Relaxed structures from a DFT study of Re on Mo's site beside a vacancy of S in free-standing monolayer 2H-MoS2

They can include metastable forms and reference structures, such as a clean host or a free molecule. Learned potentials proposed many of the starting structures, and made any amorphous part.

A slab (Mo35ReS71, charge -1, net moment 2 μB), relaxed in HSE06:
107
Lattice="18.902 0 0 -9.451 16.3696 0 0 0 19" pbc="T T F"
S -0.001 1.798 7.882
S 3.181 1.813 7.922
S 15.721 1.814 7.922
S -1.579 4.559 7.937
S 1.579 4.558 7.937
S -7.861 15.453 7.922
S 7.861 15.453 7.921
S 6.31 1.82 7.998
S 9.451 1.82 8.016
S 12.592 1.82 7.999
S 7.878 4.549 8.02
S 11.024 4.549 8.02
S 4.73 4.551 7.997
S 14.171 4.551 7.997
S -3.153 7.278 8.005
S 0 7.283 7.994
S 3.153 7.278 8.005
S 6.301 7.278 8.021
S 9.451 7.277 8.027
S 12.6 7.278 8.021
S -4.727 10.003 8.019
S -1.576 10.005 8.014
S 1.575 10.005 8.014
S 4.727 10.003 8.02
S 7.875 10.003 8.019
S 11.027 10.003 8.019
S -6.298 12.729 7.996
S -3.145 12.726 8.009
S 0 12.729 8.014
S 3.145 12.726 8.009
S 6.298 12.729 7.996
S 9.451 12.726 7.988
S -4.708 15.451 7.979
S -1.569 15.457 8.008
S 1.569 15.457 8.008
S 4.708 15.451 7.98
Re 0 0.006 9.379
Mo 1.564 2.697 9.414
Mo 17.338 2.698 9.415
Mo 3.143 0.007 9.489
Mo 6.297 0 9.543
Mo 12.604 0 9.543
Mo 15.759 0.008 9.489
Mo 4.713 2.722 9.526
Mo 14.189 2.722 9.526
Mo -3.138 5.44 9.529
Mo 0 5.435 9.509
Mo 3.138 5.44 9.529
Mo -4.728 13.645 9.542
Mo 4.727 13.645 9.542
Mo -7.883 13.668 9.515
Mo 7.883 13.668 9.515
Mo 9.451 -0.001 9.56
Mo 7.872 2.726 9.561
Mo 11.03 2.726 9.561
Mo 6.295 5.453 9.56
Mo 9.451 5.456 9.571
Mo 12.606 5.453 9.561
Mo -4.722 8.182 9.564
Mo -1.573 8.179 9.551
Mo 1.573 8.179 9.551
Mo 4.721 8.182 9.564
Mo 7.874 8.188 9.571
Mo 11.027 8.188 9.571
Mo -6.304 10.924 9.561
Mo -3.15 10.913 9.562
Mo 0 10.911 9.562
Mo 3.15 10.913 9.563
Mo 6.304 10.924 9.561
Mo 9.451 10.924 9.557
Mo -1.576 13.641 9.559
Mo 1.576 13.641 9.559
S 3.07 1.812 11.038
S 15.831 1.812 11.038
S -1.533 4.454 11.036
S 1.533 4.453 11.036
S -7.946 15.573 11.005
S 7.945 15.573 11.006
S 6.274 1.816 11.092
S 9.451 1.817 11.108
S 12.627 1.816 11.092
S 4.699 4.529 11.085
S 7.867 4.542 11.112
S 11.034 4.542 11.112
S 14.202 4.529 11.085
S -3.136 7.248 11.096
S 0 7.24 11.081
S 3.136 7.248 11.096
S 6.293 7.271 11.113
S 9.451 7.277 11.118
S 12.609 7.271 11.113
S -4.727 10.007 11.109
S -1.575 9.994 11.106
S 1.574 9.994 11.106
S 4.727 10.007 11.109
S 7.878 10.019 11.111
S 11.024 10.019 11.111
S -3.159 12.739 11.102
S 0 12.732 11.107
S 3.159 12.739 11.102
S -6.32 12.768 11.088
S 6.32 12.769 11.088
S 9.451 12.773 11.077
S -4.755 15.476 11.069
S -1.584 15.463 11.102
S 1.584 15.463 11.102
S 4.755 15.476 11.069

A slab (Mo35ReS71, charge -1), relaxed in HSE06:
107
Lattice="18.902 0 0 -9.451 16.3696 0 0 0 19" pbc="T T F"
S 0.001 1.777 7.871
S -1.586 4.541 7.939
S 1.588 4.542 7.938
S -7.838 15.434 7.9
S 7.837 15.431 7.897
S 3.122 1.841 7.967
S 6.292 1.828 8.018
S 9.451 1.826 8.036
S 12.611 1.827 8.017
S 15.782 1.841 7.966
S 4.723 4.545 8.015
S 7.874 4.544 8.039
S 11.029 4.544 8.038
S 14.181 4.544 8.015
S -3.153 7.268 8.005
S 0 7.303 7.969
S 3.154 7.269 8.005
S 6.299 7.266 8.027
S 9.452 7.263 8.034
S 12.604 7.266 8.027
S -4.724 9.997 8.014
S -1.578 10.015 8.002
S 1.578 10.015 8.002
S 4.725 9.996 8.013
S 7.872 9.987 8.012
S 11.031 9.987 8.012
S -6.29 12.718 7.984
S -3.146 12.737 8.006
S 0 12.744 8.011
S 3.146 12.736 8.005
S 6.29 12.717 7.983
S 9.452 12.706 7.965
S -4.719 15.467 7.986
S -1.574 15.471 8.02
S 1.574 15.471 8.019
S 4.718 15.466 7.984
Re 9.447 16.321 9.324
Mo 3.117 0.005 9.494
Mo 15.785 0.003 9.491
Mo 4.692 2.729 9.546
Mo 14.211 2.728 9.545
Mo -1.441 2.757 9.459
Mo 1.444 2.759 9.457
Mo -3.127 5.438 9.543
Mo 3.128 5.439 9.543
Mo 0.001 5.458 9.486
Mo -1.572 8.187 9.539
Mo 1.573 8.187 9.538
Mo 9.451 10.911 9.544
Mo -4.734 13.649 9.539
Mo 4.733 13.648 9.537
Mo -7.881 13.651 9.495
Mo 7.881 13.65 9.494
Mo 6.286 0.005 9.556
Mo 9.451 0.003 9.573
Mo 12.616 0.004 9.555
Mo 7.864 2.725 9.581
Mo 11.039 2.725 9.58
Mo 6.288 5.451 9.577
Mo 9.452 5.45 9.586
Mo 12.615 5.451 9.576
Mo -4.718 8.179 9.564
Mo 4.719 8.179 9.564
Mo 7.873 8.18 9.574
Mo 11.03 8.18 9.574
Mo -6.302 10.916 9.553
Mo -3.151 10.918 9.555
Mo 0 10.919 9.551
Mo 3.151 10.918 9.554
Mo 6.302 10.916 9.552
Mo -1.578 13.648 9.56
Mo 1.578 13.647 9.559
S 3.009 1.831 11.03
S 15.893 1.828 11.029
S -7.97 15.547 10.985
S 7.967 15.545 10.986
S 6.258 1.815 11.111
S 9.452 1.817 11.125
S 12.645 1.815 11.109
S -1.486 4.495 11.071
S 1.488 4.496 11.071
S 4.688 4.531 11.105
S 7.864 4.542 11.129
S 11.04 4.542 11.128
S 14.215 4.53 11.105
S -3.126 7.256 11.095
S 0 7.257 11.065
S 3.127 7.257 11.095
S 6.288 7.274 11.12
S 9.452 7.277 11.125
S 12.615 7.273 11.12
S -4.724 10.009 11.104
S -1.573 10.001 11.095
S 1.574 10.001 11.094
S 4.725 10.009 11.103
S 7.878 10.016 11.104
S 11.025 10.016 11.104
S -3.164 12.742 11.098
S 0 12.735 11.103
S 3.165 12.742 11.097
S -6.325 12.762 11.078
S 6.324 12.762 11.078
S 9.451 12.76 11.058
S -4.774 15.478 11.073
S -1.59 15.464 11.11
S 1.59 15.464 11.109
S 4.774 15.478 11.071

A slab (Mo35ReS71, charge -1), relaxed in HSE06:
107
Lattice="18.902 0 0 -9.451 16.3696 0 0 0 19" pbc="T T F"
S 0 1.789 7.887
S 3.155 1.819 7.934
S 15.747 1.819 7.934
S -1.583 4.56 7.931
S 1.582 4.56 7.932
S -7.847 15.437 7.904
S 7.847 15.437 7.905
S 6.301 1.822 7.999
S 9.451 1.821 8.016
S 12.601 1.822 7.999
S 4.725 4.547 7.998
S 7.875 4.545 8.018
S 11.026 4.545 8.019
S 14.176 4.547 7.998
S -3.153 7.277 7.999
S 0 7.294 7.983
S 3.152 7.277 7.999
S 6.299 7.271 8.015
S 9.451 7.27 8.021
S 12.602 7.272 8.015
S -4.725 10 8.01
S -1.576 10.01 8.004
S 1.576 10.01 8.004
S 4.725 10 8.01
S 7.873 9.994 8.008
S 11.028 9.994 8.008
S -6.294 12.721 7.984
S -3.145 12.729 8.001
S 0 12.735 8.007
S 3.145 12.73 8.001
S 6.293 12.721 7.984
S 9.451 12.713 7.971
S -4.714 15.455 7.976
S -1.572 15.462 8.006
S 1.572 15.462 8.006
S 4.714 15.455 7.977
Re 9.452 16.334 9.347
Mo -1.52 2.739 9.429
Mo 1.521 2.738 9.429
Mo 3.128 -0.001 9.486
Mo 6.292 0.001 9.541
Mo 12.61 0.001 9.542
Mo 15.774 -0.001 9.487
Mo 4.703 2.724 9.526
Mo 14.199 2.724 9.526
Mo -3.134 5.443 9.53
Mo -0.001 5.447 9.499
Mo 3.134 5.443 9.53
Mo -1.574 8.185 9.542
Mo 1.573 8.185 9.542
Mo 9.451 10.914 9.543
Mo -4.73 13.644 9.534
Mo 4.73 13.644 9.534
Mo -7.881 13.655 9.499
Mo 7.881 13.655 9.499
Mo 9.451 0 9.558
Mo 7.868 2.725 9.56
Mo 11.034 2.725 9.56
Mo 6.292 5.451 9.559
Mo 9.451 5.452 9.568
Mo 12.609 5.452 9.559
Mo -4.721 8.181 9.558
Mo 4.721 8.18 9.557
Mo 7.873 8.182 9.564
Mo 11.028 8.182 9.564
Mo -6.303 10.918 9.55
Mo -3.151 10.915 9.553
Mo 0 10.915 9.553
Mo 3.15 10.915 9.553
Mo 6.303 10.918 9.55
Mo -1.577 13.643 9.553
Mo 1.577 13.643 9.553
S 3.046 1.818 11.026
S 15.856 1.819 11.026
S 1.518 4.482 11.05
S -7.956 15.552 10.993
S 7.957 15.552 10.993
S 6.267 1.815 11.092
S 9.451 1.817 11.107
S 12.635 1.816 11.092
S -1.518 4.482 11.05
S 4.696 4.529 11.086
S 7.866 4.541 11.11
S 11.036 4.541 11.11
S 14.206 4.529 11.086
S -3.135 7.254 11.091
S 0 7.251 11.072
S 3.134 7.254 11.091
S 6.292 7.27 11.108
S 9.451 7.275 11.113
S 12.61 7.27 11.108
S -4.727 10.007 11.1
S -1.575 9.999 11.097
S 1.574 9.999 11.097
S 4.727 10.007 11.1
S 7.878 10.014 11.1
S 11.024 10.014 11.1
S -3.161 12.74 11.095
S 0 12.734 11.1
S 3.161 12.74 11.095
S -6.322 12.762 11.078
S 6.321 12.762 11.078
S 9.451 12.762 11.062
S -4.762 15.474 11.064
S -1.587 15.464 11.098
S 1.587 15.464 11.098
S 4.763 15.474 11.064

A slab (Mo35ReS71, charge -2, net moment 1 μB), relaxed in r2SCAN+rVV10:
107
Lattice="19.0338 0 0 -9.5169 16.4837 0 0 0 19" pbc="T T F"
S 0.006 1.793 7.874
S 3.215 1.835 7.911
S 15.85 1.82 7.924
S -1.582 4.577 7.928
S 1.601 4.595 7.914
S 7.872 15.526 7.881
S -7.933 15.598 7.926
S 6.36 1.837 7.99
S 9.522 1.833 8.01
S 12.69 1.831 7.992
S 4.772 4.588 7.984
S 7.94 4.582 8.014
S 11.11 4.578 8.016
S 14.283 4.574 7.995
S -3.171 7.321 7.997
S 0.001 7.338 7.971
S 3.176 7.331 7.989
S 6.349 7.331 8.011
S 9.522 7.327 8.02
S 12.694 7.324 8.015
S -4.763 10.075 8.009
S -1.591 10.076 7.999
S 1.581 10.077 7.997
S 4.755 10.069 8.006
S 7.929 10.073 8.007
S 11.104 10.074 8.009
S -6.351 12.831 7.983
S -3.172 12.818 7.998
S -0.007 12.818 8
S 3.155 12.81 7.993
S 6.328 12.805 7.981
S 9.512 12.819 7.972
S 4.724 15.549 7.96
S -4.74 15.566 7.962
S -1.582 15.567 7.998
S 1.573 15.563 7.997
Mo -1.535 2.713 9.432
Mo 1.585 2.736 9.387
Re 9.404 16.458 9.354
Mo 3.189 0.038 9.484
Mo 4.752 2.75 9.522
Mo 14.301 2.732 9.529
Mo -3.147 5.471 9.531
Mo 0.013 5.479 9.494
Mo 3.159 5.484 9.519
Mo -1.58 8.237 9.544
Mo 1.581 8.239 9.541
Mo -4.764 13.75 9.537
Mo 4.745 13.734 9.535
Mo -7.949 13.78 9.503
Mo 7.917 13.756 9.507
Mo -3.176 16.482 9.54
Mo 3.17 16.475 9.54
Mo 6.345 16.458 9.478
Mo 7.932 2.746 9.562
Mo 11.114 2.742 9.563
Mo 6.344 5.496 9.557
Mo 9.524 5.494 9.573
Mo 12.706 5.487 9.563
Mo -4.751 8.239 9.563
Mo 4.752 8.238 9.56
Mo 7.932 8.247 9.569
Mo 11.109 8.245 9.571
Mo -6.35 11.008 9.556
Mo -3.174 10.991 9.558
Mo -0.005 10.988 9.555
Mo 3.165 10.987 9.556
Mo 6.341 10.993 9.556
Mo 9.515 11.005 9.55
Mo -1.591 13.737 9.555
Mo 1.579 13.733 9.554
Mo -0.002 16.481 9.559
S 3.085 1.848 11.037
S 15.961 1.806 11.04
S -1.515 4.483 11.048
S 1.538 4.478 11.035
S -8.039 15.72 10.967
S 7.965 15.659 11.028
S 6.322 1.827 11.099
S 9.521 1.827 11.116
S 12.723 1.82 11.1
S 4.733 4.569 11.086
S 7.925 4.576 11.119
S 11.12 4.571 11.121
S 14.316 4.552 11.095
S -3.15 7.298 11.101
S 0.003 7.29 11.078
S 3.152 7.301 11.099
S 6.338 7.324 11.118
S 9.521 7.33 11.126
S 12.703 7.321 11.121
S -4.762 10.082 11.112
S -1.588 10.064 11.108
S 1.58 10.063 11.107
S 4.753 10.074 11.112
S 7.932 10.092 11.114
S 11.101 10.095 11.113
S -3.187 12.83 11.104
S -0.006 12.819 11.11
S 3.171 12.822 11.105
S 6.348 12.849 11.091
S -6.375 12.874 11.087
S 9.513 12.871 11.073
S -4.789 15.589 11.075
S -1.598 15.571 11.108
S 1.59 15.566 11.107
S 4.778 15.574 11.07

A slab (Mo35ReS71, charge -2, net moment 1 μB), relaxed in HSE06:
107
Lattice="18.902 0 0 -9.451 16.3696 0 0 0 19" pbc="T T F"
S 0 1.772 7.878
S 3.161 1.814 7.939
S 15.741 1.814 7.939
S -1.579 4.571 7.929
S 1.579 4.572 7.929
S -7.83 15.433 7.907
S 7.828 15.432 7.906
S 6.303 1.82 8.008
S 9.451 1.82 8.029
S 12.598 1.819 8.008
S 4.724 4.546 8.005
S 7.875 4.544 8.031
S 11.027 4.544 8.031
S 14.178 4.546 8.006
S -3.151 7.277 8.006
S 0 7.309 7.977
S 3.151 7.278 8.006
S 6.298 7.271 8.026
S 9.451 7.268 8.033
S 12.604 7.271 8.026
S -4.723 9.999 8.02
S -1.576 10.016 8.011
S 1.575 10.016 8.011
S 4.722 9.999 8.02
S 7.872 9.994 8.018
S 11.03 9.994 8.018
S -6.287 12.719 7.991
S -3.142 12.73 8.012
S -0.001 12.737 8.018
S 3.141 12.73 8.011
S 6.286 12.718 7.991
S 9.451 12.714 7.977
S -4.707 15.454 7.985
S -1.569 15.461 8.017
S 1.568 15.461 8.017
S 4.706 15.454 7.984
Re 9.448 16.302 9.334
Mo -1.517 2.738 9.415
Mo 1.517 2.74 9.413
Mo 3.139 0 9.493
Mo 4.704 2.721 9.531
Mo 14.197 2.721 9.531
Mo -3.129 5.442 9.533
Mo 3.129 5.443 9.532
Mo 0.001 5.469 9.493
Mo -1.571 8.191 9.546
Mo 1.57 8.191 9.546
Mo 9.451 10.916 9.55
Mo -4.725 13.644 9.544
Mo 4.724 13.644 9.544
Mo -7.875 13.655 9.502
Mo 7.873 13.654 9.503
Mo 6.311 16.368 9.492
Mo 9.451 -0.001 9.571
Mo 7.868 2.723 9.572
Mo 11.033 2.723 9.572
Mo 6.29 5.451 9.568
Mo 9.451 5.451 9.58
Mo 12.612 5.45 9.568
Mo -4.718 8.18 9.566
Mo 4.718 8.181 9.566
Mo 7.872 8.182 9.573
Mo 11.029 8.182 9.574
Mo -6.3 10.917 9.559
Mo -3.149 10.917 9.563
Mo 0 10.918 9.562
Mo 3.148 10.917 9.563
Mo 6.3 10.917 9.559
Mo -1.576 13.644 9.565
Mo 1.575 13.643 9.565
Mo -3.155 16.368 9.551
Mo 3.155 16.368 9.552
S 3.035 1.826 11.026
S 15.865 1.825 11.027
S -1.502 4.471 11.049
S 1.503 4.472 11.049
S -7.957 15.554 10.989
S 7.955 15.553 10.99
S 6.265 1.813 11.102
S 9.451 1.816 11.119
S 12.637 1.813 11.102
S 4.688 4.527 11.089
S 7.863 4.54 11.12
S 11.039 4.54 11.12
S 14.214 4.526 11.089
S -3.128 7.251 11.096
S 0 7.256 11.075
S 3.127 7.251 11.096
S 6.288 7.269 11.116
S 9.451 7.275 11.122
S 12.613 7.269 11.116
S -4.725 10.006 11.109
S -1.574 10 11.106
S 1.573 10 11.106
S 4.724 10.006 11.109
S 7.878 10.016 11.107
S 11.024 10.016 11.107
S -3.16 12.74 11.105
S 0 12.734 11.112
S 3.159 12.739 11.105
S -6.32 12.763 11.085
S 6.318 12.762 11.085
S 9.451 12.767 11.062
S -4.76 15.475 11.073
S -1.586 15.463 11.111
S 1.585 15.463 11.111
S 4.759 15.474 11.073

A slab (Mo35ReS71, charge +1), relaxed in rev-vdW-DF2:
107
Lattice="19.0201 0 0 -9.5101 16.4719 0 0 0 19" pbc="T T F"
S -0.001 1.82 7.867
S 3.163 1.86 7.914
S 15.856 1.86 7.917
S -1.601 4.547 7.927
S 1.6 4.547 7.926
S -7.955 15.561 7.912
S 7.954 15.562 7.913
S 6.339 1.841 7.972
S 9.511 1.838 7.984
S 12.682 1.841 7.974
S 4.762 4.58 7.973
S 7.928 4.58 7.99
S 11.093 4.58 7.991
S 14.258 4.579 7.976
S -3.177 7.312 7.977
S 0 7.312 7.963
S 3.176 7.312 7.976
S 6.344 7.321 7.99
S 9.51 7.322 7.996
S 12.676 7.321 7.992
S -4.762 10.063 7.986
S -1.589 10.061 7.978
S 1.589 10.061 7.977
S 4.762 10.064 7.986
S 7.927 10.063 7.989
S 11.093 10.062 7.988
S -6.351 12.811 7.969
S -3.174 12.809 7.973
S 0 12.811 7.976
S 3.175 12.81 7.975
S 6.35 12.812 7.97
S 9.51 12.803 7.965
S -4.758 15.56 7.952
S -1.586 15.563 7.974
S 1.587 15.563 7.975
S 4.758 15.561 7.955
Re 0.001 0.059 9.423
Mo 3.13 0.022 9.482
Mo 6.326 0.009 9.532
Mo 9.51 0.004 9.545
Mo 12.694 0.009 9.535
Mo 15.89 0.023 9.485
Mo -1.538 2.698 9.457
Mo 1.538 2.697 9.456
Mo 4.735 2.746 9.531
Mo 14.285 2.747 9.535
Mo 0 5.442 9.496
Mo 3.161 5.468 9.533
Mo 15.859 5.468 9.535
Mo -1.585 8.22 9.539
Mo 1.585 8.22 9.538
Mo -3.174 10.981 9.546
Mo 0 10.976 9.543
Mo 3.174 10.981 9.547
Mo -4.769 13.736 9.53
Mo -1.59 13.73 9.54
Mo 1.59 13.73 9.541
Mo 4.769 13.736 9.533
Mo -7.942 13.754 9.521
Mo 7.942 13.754 9.522
Mo 7.919 2.747 9.552
Mo 11.101 2.747 9.554
Mo 6.337 5.489 9.555
Mo 9.51 5.491 9.563
Mo 12.683 5.489 9.557
Mo 4.754 8.23 9.554
Mo 7.925 8.238 9.563
Mo 11.095 8.237 9.563
Mo 14.266 8.23 9.555
Mo 6.348 10.991 9.552
Mo 9.51 10.988 9.552
Mo 12.672 10.991 9.551
S -7.994 15.664 11.037
S 7.995 15.664 11.038
S 3.088 1.823 11.061
S 6.316 1.829 11.107
S 9.51 1.829 11.119
S 12.703 1.83 11.11
S 15.933 1.823 11.063
S -1.541 4.486 11.057
S 1.542 4.485 11.056
S 4.739 4.565 11.111
S 7.919 4.572 11.127
S 11.1 4.572 11.128
S 14.281 4.566 11.114
S -3.158 7.298 11.111
S 0 7.273 11.087
S 3.158 7.297 11.109
S 6.335 7.318 11.127
S 9.51 7.322 11.133
S 12.685 7.319 11.128
S -4.757 10.07 11.118
S -1.584 10.055 11.108
S 1.584 10.055 11.108
S 4.757 10.07 11.118
S 7.926 10.076 11.126
S 11.094 10.076 11.126
S -6.359 12.844 11.103
S -3.182 12.821 11.105
S 0 12.813 11.107
S 3.182 12.821 11.106
S 6.359 12.843 11.104
S 9.511 12.838 11.104
S -4.799 15.58 11.077
S -1.598 15.562 11.105
S 1.597 15.562 11.106
S 4.799 15.58 11.08

A slab (Mo35ReS71, net moment 1 μB), relaxed in rev-vdW-DF2:
107
Lattice="19.0201 0 0 -9.5101 16.4719 0 0 0 19" pbc="T T F"
S 0 1.802 7.863
S 3.157 1.852 7.93
S 15.863 1.853 7.93
S -1.598 4.557 7.924
S 1.597 4.557 7.924
S -7.919 15.545 7.893
S 7.919 15.545 7.892
S 6.335 1.839 7.984
S 9.51 1.837 7.999
S 12.684 1.839 7.984
S 4.756 4.576 7.983
S 7.925 4.576 8.003
S 11.095 4.576 8.003
S 14.263 4.576 7.983
S -3.174 7.313 7.981
S 0 7.326 7.959
S 3.174 7.313 7.981
S 6.34 7.316 7.997
S 9.51 7.315 8.003
S 12.679 7.316 7.997
S -4.758 10.061 7.989
S -1.588 10.068 7.98
S 1.587 10.068 7.98
S 4.757 10.061 7.989
S 7.924 10.057 7.989
S 11.096 10.057 7.989
S -6.339 12.805 7.966
S -3.17 12.812 7.98
S 0 12.816 7.984
S 3.17 12.812 7.98
S 6.339 12.805 7.966
S 9.51 12.795 7.954
S -4.752 15.561 7.959
S -1.584 15.564 7.986
S 1.584 15.564 7.986
S 4.752 15.561 7.959
Re 0 -0.001 9.374
Mo 3.136 0.015 9.489
Mo 6.327 0.005 9.544
Mo 12.693 0.005 9.544
Mo 15.884 0.016 9.488
Mo -1.504 2.733 9.457
Mo 1.503 2.732 9.458
Mo 4.729 2.745 9.538
Mo 14.291 2.745 9.538
Mo -3.154 5.47 9.537
Mo 0 5.462 9.495
Mo 3.153 5.47 9.537
Mo -1.584 8.228 9.54
Mo 1.583 8.228 9.54
Mo 0 10.981 9.548
Mo 9.51 10.985 9.547
Mo -7.936 13.745 9.506
Mo -4.766 13.734 9.534
Mo -1.589 13.731 9.55
Mo 1.589 13.731 9.55
Mo 4.766 13.734 9.535
Mo 7.936 13.745 9.506
Mo 9.51 0.003 9.558
Mo 7.916 2.744 9.565
Mo 11.103 2.744 9.565
Mo 6.332 5.487 9.564
Mo 9.51 5.488 9.573
Mo 12.688 5.487 9.564
Mo -4.751 8.23 9.558
Mo 4.75 8.23 9.558
Mo 7.923 8.235 9.566
Mo 11.097 8.235 9.566
Mo -6.345 10.988 9.551
Mo -3.172 10.983 9.55
Mo 3.172 10.983 9.55
Mo 6.344 10.988 9.551
S -8.005 15.653 11.022
S 8.004 15.653 11.022
S 3.062 1.832 11.058
S 6.308 1.828 11.118
S 9.51 1.828 11.13
S 12.712 1.828 11.118
S 15.957 1.832 11.058
S -1.523 4.502 11.074
S 1.522 4.502 11.074
S 4.728 4.562 11.117
S 7.916 4.571 11.136
S 11.104 4.571 11.136
S 14.291 4.562 11.117
S -3.153 7.299 11.113
S 0 7.286 11.087
S 3.153 7.299 11.113
S 6.331 7.318 11.132
S 9.51 7.322 11.137
S 12.688 7.319 11.132
S -4.756 10.07 11.12
S -1.584 10.058 11.112
S 1.584 10.058 11.112
S 4.756 10.07 11.12
S 7.926 10.077 11.123
S 11.093 10.077 11.123
S -6.362 12.843 11.1
S -3.183 12.821 11.111
S 0 12.813 11.115
S 3.183 12.821 11.111
S 6.362 12.843 11.1
S 9.51 12.84 11.09
S -4.8 15.577 11.085
S -1.598 15.561 11.117
S 1.598 15.561 11.117
S 4.8 15.577 11.085

A slab (Mo35ReS71, charge -1, net moment 2 μB), relaxed in rev-vdW-DF2:
107
Lattice="19.0201 0 0 -9.5101 16.4719 0 0 0 19" pbc="T T F"
S 0 1.805 7.865
S 3.195 1.834 7.905
S 15.826 1.834 7.905
S -1.592 4.572 7.918
S 1.592 4.571 7.918
S -7.917 15.556 7.903
S 7.917 15.556 7.903
S 6.347 1.834 7.975
S 9.51 1.833 7.992
S 12.673 1.834 7.975
S 4.76 4.578 7.975
S 7.927 4.578 7.997
S 11.093 4.578 7.997
S 14.26 4.578 7.975
S -3.173 7.318 7.98
S 0 7.321 7.965
S 3.172 7.318 7.98
S 6.341 7.323 7.998
S 9.51 7.323 8.004
S 12.679 7.323 7.998
S -4.758 10.065 7.994
S -1.586 10.065 7.985
S 1.586 10.065 7.985
S 4.758 10.065 7.994
S 7.925 10.068 7.996
S 11.095 10.068 7.996
S -6.341 12.812 7.973
S -3.166 12.807 7.981
S 0 12.809 7.985
S 3.166 12.807 7.981
S 6.34 12.812 7.972
S 9.51 12.81 7.967
S -4.74 15.551 7.954
S -1.58 15.555 7.981
S 1.58 15.555 7.981
S 4.741 15.552 7.954
Re 0 0.015 9.393
Mo 1.567 2.704 9.423
Mo 17.453 2.705 9.423
Mo 3.163 0.016 9.486
Mo 6.336 0 9.538
Mo 12.684 0 9.538
Mo 15.858 0.016 9.486
Mo 4.742 2.74 9.526
Mo 14.279 2.74 9.526
Mo -3.156 5.471 9.527
Mo 0 5.46 9.5
Mo 3.156 5.47 9.527
Mo -1.582 8.227 9.543
Mo 1.582 8.227 9.543
Mo -4.757 13.733 9.537
Mo -1.585 13.726 9.55
Mo 1.585 13.727 9.55
Mo 4.757 13.733 9.536
Mo -7.933 13.757 9.515
Mo 7.932 13.757 9.515
Mo 9.51 -0.001 9.553
Mo 7.921 2.743 9.558
Mo 11.099 2.743 9.558
Mo 6.334 5.488 9.558
Mo 9.51 5.49 9.568
Mo 12.686 5.488 9.558
Mo -4.75 8.232 9.559
Mo 4.75 8.232 9.559
Mo 7.923 8.24 9.568
Mo 11.097 8.24 9.568
Mo -6.343 10.994 9.557
Mo -3.169 10.981 9.554
Mo 0 10.978 9.552
Mo 3.169 10.981 9.554
Mo 6.343 10.994 9.557
Mo 9.51 10.996 9.554
S -7.992 15.674 11.03
S 7.992 15.674 11.029
S 3.088 1.824 11.062
S 6.315 1.826 11.11
S 9.51 1.827 11.124
S 12.705 1.826 11.11
S 15.932 1.824 11.062
S -1.538 4.475 11.054
S 1.537 4.475 11.054
S 4.729 4.559 11.104
S 7.917 4.571 11.129
S 11.103 4.571 11.129
S 14.291 4.559 11.104
S -3.153 7.293 11.111
S 0 7.279 11.091
S 3.152 7.293 11.111
S 6.331 7.317 11.129
S 9.51 7.324 11.135
S 12.689 7.317 11.129
S -4.755 10.07 11.123
S -1.583 10.055 11.117
S 1.583 10.055 11.117
S 4.755 10.07 11.123
S 7.926 10.083 11.127
S 11.094 10.083 11.127
S -3.177 12.819 11.114
S 0 12.811 11.117
S 3.177 12.819 11.114
S -6.358 12.85 11.105
S 6.357 12.85 11.105
S 9.51 12.855 11.096
S -4.785 15.575 11.084
S -1.594 15.559 11.115
S 1.594 15.559 11.115
S 4.785 15.575 11.084

A slab (Mo35ReS71, charge -2, net moment 1 μB), relaxed in rev-vdW-DF2:
107
Lattice="19.0201 0 0 -9.5101 16.4719 0 0 0 19" pbc="T T F"
S 0 1.779 7.862
S 3.166 1.838 7.924
S 15.857 1.838 7.926
S -1.591 4.584 7.913
S 1.591 4.586 7.911
S -7.891 15.535 7.882
S 7.886 15.529 7.878
S 6.336 1.835 7.983
S 9.51 1.834 8.002
S 12.684 1.835 7.984
S 4.752 4.575 7.983
S 7.924 4.574 8.007
S 11.097 4.573 8.008
S 14.269 4.574 7.984
S -3.171 7.318 7.982
S -0.001 7.346 7.952
S 3.17 7.319 7.981
S 6.337 7.316 8.002
S 9.51 7.314 8.009
S 12.682 7.315 8.003
S -4.754 10.061 7.994
S -1.587 10.077 7.982
S 1.585 10.077 7.981
S 4.752 10.061 7.993
S 7.921 10.058 7.993
S 11.097 10.058 7.993
S -6.332 12.803 7.965
S -3.165 12.812 7.982
S -0.001 12.817 7.987
S 3.162 12.811 7.981
S 6.33 12.801 7.965
S 9.509 12.795 7.95
S -4.743 15.556 7.953
S -1.581 15.561 7.988
S 1.579 15.561 7.988
S 4.74 15.554 7.953
Re 9.501 16.41 9.34
Mo -1.503 2.757 9.434
Mo 1.508 2.758 9.428
Mo 3.154 0.005 9.484
Mo 6.331 -0.002 9.543
Mo 15.868 0 9.483
Mo 4.728 2.74 9.53
Mo 14.293 2.739 9.531
Mo -3.145 5.472 9.533
Mo 0 5.49 9.489
Mo 3.145 5.473 9.531
Mo -1.579 8.241 9.539
Mo 1.578 8.241 9.538
Mo 9.509 10.988 9.545
Mo -7.929 13.745 9.498
Mo -4.756 13.735 9.534
Mo 4.753 13.734 9.534
Mo 7.926 13.744 9.499
Mo 3.178 16.47 9.543
Mo 9.509 0.001 9.561
Mo 7.917 2.741 9.567
Mo 11.104 2.741 9.567
Mo 6.327 5.484 9.564
Mo 9.51 5.485 9.576
Mo 12.693 5.483 9.565
Mo -4.748 8.231 9.561
Mo 4.746 8.231 9.561
Mo 7.921 8.236 9.569
Mo 11.098 8.235 9.57
Mo -6.341 10.988 9.553
Mo -3.169 10.986 9.554
Mo -0.001 10.985 9.55
Mo 3.167 10.986 9.553
Mo 6.339 10.987 9.553
Mo -1.587 13.73 9.553
Mo 1.585 13.73 9.553
S 3.047 1.838 11.044
S 15.973 1.833 11.044
S -8.007 15.657 11.009
S 8.001 15.653 11.014
S 6.303 1.823 11.116
S 9.51 1.826 11.132
S 12.717 1.822 11.117
S -1.509 4.504 11.074
S 1.51 4.503 11.072
S 4.717 4.556 11.107
S 7.912 4.569 11.136
S 11.108 4.568 11.136
S 14.304 4.554 11.109
S -3.145 7.3 11.112
S 0 7.296 11.086
S 3.144 7.3 11.111
S 6.327 7.316 11.131
S 9.51 7.321 11.138
S 12.692 7.316 11.132
S -4.754 10.071 11.121
S -1.584 10.064 11.116
S 1.582 10.063 11.115
S 4.752 10.07 11.121
S 7.926 10.081 11.122
S 11.093 10.081 11.122
S -6.359 12.848 11.097
S -3.181 12.822 11.114
S -0.001 12.814 11.119
S 3.178 12.821 11.114
S 6.355 12.846 11.098
S 9.51 12.849 11.078
S -4.795 15.574 11.084
S -1.597 15.56 11.12
S 1.596 15.56 11.12
S 4.793 15.573 11.083
